Relaxed structures from a DFT study of these cases:
- butylphosphonic acid adsorbed on bare cubic TaN(100), distorted
- the reaction BuPO3H2 → O2P(OH)Bu* + H* (by O-H scission, with the H going to the surface's N; BuPO3H2 = butylphosphonic acid) on bare cubic TaN(100), distorted
- the reaction BuPO3H2 → O2P(OH)Bu* + H* (by O-H scission, on the surface's metal atoms; BuPO3H2 = butylphosphonic acid) on bare cubic TaN(100), distorted

They can include metastable forms and reference structures, such as a clean host or a free molecule. Learned potentials proposed many of the starting structures, and made any amorphous part.

A slab (C4H11N48O3PTa48), relaxed in r2SCAN+rVV10 with the first 32 atoms held:
115
Lattice="12.4087 0 0 0 12.4087 0 0 0 27.5" pbc="T T F"
N 0 0 6
N 3.102 0 6
N 6.204 0 6
N 9.306 0 6
Ta 1.551 1.551 6
Ta 4.653 1.551 6
Ta 7.755 1.551 6
Ta 10.858 1.551 6
N 0 3.102 6
N 3.102 3.102 6
N 6.204 3.102 6
N 9.306 3.102 6
Ta 1.551 4.653 6
Ta 4.653 4.653 6
Ta 7.755 4.653 6
Ta 10.858 4.653 6
N 0 6.204 6
N 3.102 6.204 6
N 6.204 6.204 6
N 9.306 6.204 6
Ta 1.551 7.755 6
Ta 4.653 7.755 6
Ta 7.755 7.755 6
Ta 10.858 7.755 6
N 0 9.306 6
N 3.102 9.306 6
N 6.204 9.306 6
N 9.306 9.306 6
Ta 1.551 10.858 6
Ta 4.653 10.858 6
Ta 7.755 10.858 6
Ta 10.858 10.858 6
N 4.607 1.366 8.095
N 7.77 1.708 8.121
N 1.534 1.768 8.073
Ta 9.453 3.093 8.121
N 1.557 4.454 8.104
N 7.765 4.474 8.144
N 4.593 4.818 8.109
N 10.83 4.837 8.133
Ta 2.89 6.191 8.139
Ta 9.145 6.21 8.113
N 4.602 7.569 8.102
N 10.839 7.588 8.146
N 1.609 7.941 8.096
N 7.755 7.935 8.14
Ta 9.459 9.314 8.119
N 1.608 10.684 8.099
N 7.762 10.687 8.124
N 4.588 11.062 8.105
Ta 9.177 12.393 8.086
Ta 0.147 0 8.201
Ta 2.884 0.033 8.164
N 10.835 1.372 8.179
Ta 3.288 3.089 8.163
Ta 6.05 3.102 8.182
Ta 0.134 6.211 8.211
Ta 6.284 6.2 8.22
Ta 3.322 9.312 8.155
Ta 6.056 9.31 8.181
Ta 12.321 9.308 8.217
N 10.846 11.02 8.208
Ta 6.285 12.407 8.21
Ta 12.259 3.099 8.26
Ta 4.745 1.473 10.21
Ta 7.545 1.491 10.21
Ta 1.512 1.566 10.187
Ta 10.945 4.565 10.222
Ta 1.474 4.686 10.198
Ta 4.781 4.74 10.228
Ta 7.627 4.775 10.239
Ta 7.624 7.636 10.238
Ta 4.767 7.666 10.226
Ta 1.449 7.797 10.219
Ta 10.985 7.863 10.248
Ta 1.437 10.723 10.211
Ta 4.731 10.943 10.215
Ta 7.535 10.916 10.21
Ta 10.999 1.704 10.326
N 9.294 3.099 10.346
N 9.304 9.307 10.331
N 9.225 0.016 10.45
N 3.144 3.123 10.354
N 3.073 6.211 10.405
N 9.293 6.209 10.351
N 3.136 9.29 10.359
Ta 11.018 10.679 10.354
N 0.009 12.386 10.433
N 3.059 12.385 10.4
N 6.206 3.12 10.549
N 6.205 9.287 10.549
N 12.365 6.205 10.582
N 0.118 3.165 10.675
N 6.161 0.002 10.915
N 6.189 6.206 10.947
N 0.098 9.227 10.955
H 9.366 12.33 11.458
O 10.733 11.148 12.443
O 10.94 1.3 12.459
H 2.183 1.366 12.536
H 0.744 2.36 12.894
H 1.018 11.692 12.911
H 2.815 3.71 13.112
P 11.194 12.393 13.193
C 1.634 1.908 13.337
C 0.461 12.102 13.763
C 2.545 2.991 13.889
H 3.47 2.567 14.287
C 1.217 0.871 14.373
H 9.653 0.688 14.518
H 0.354 11.281 14.48
O 10.402 0.085 14.575
H 2.05 3.537 14.696
H 2.109 0.483 14.874
H 0.61 1.351 15.147
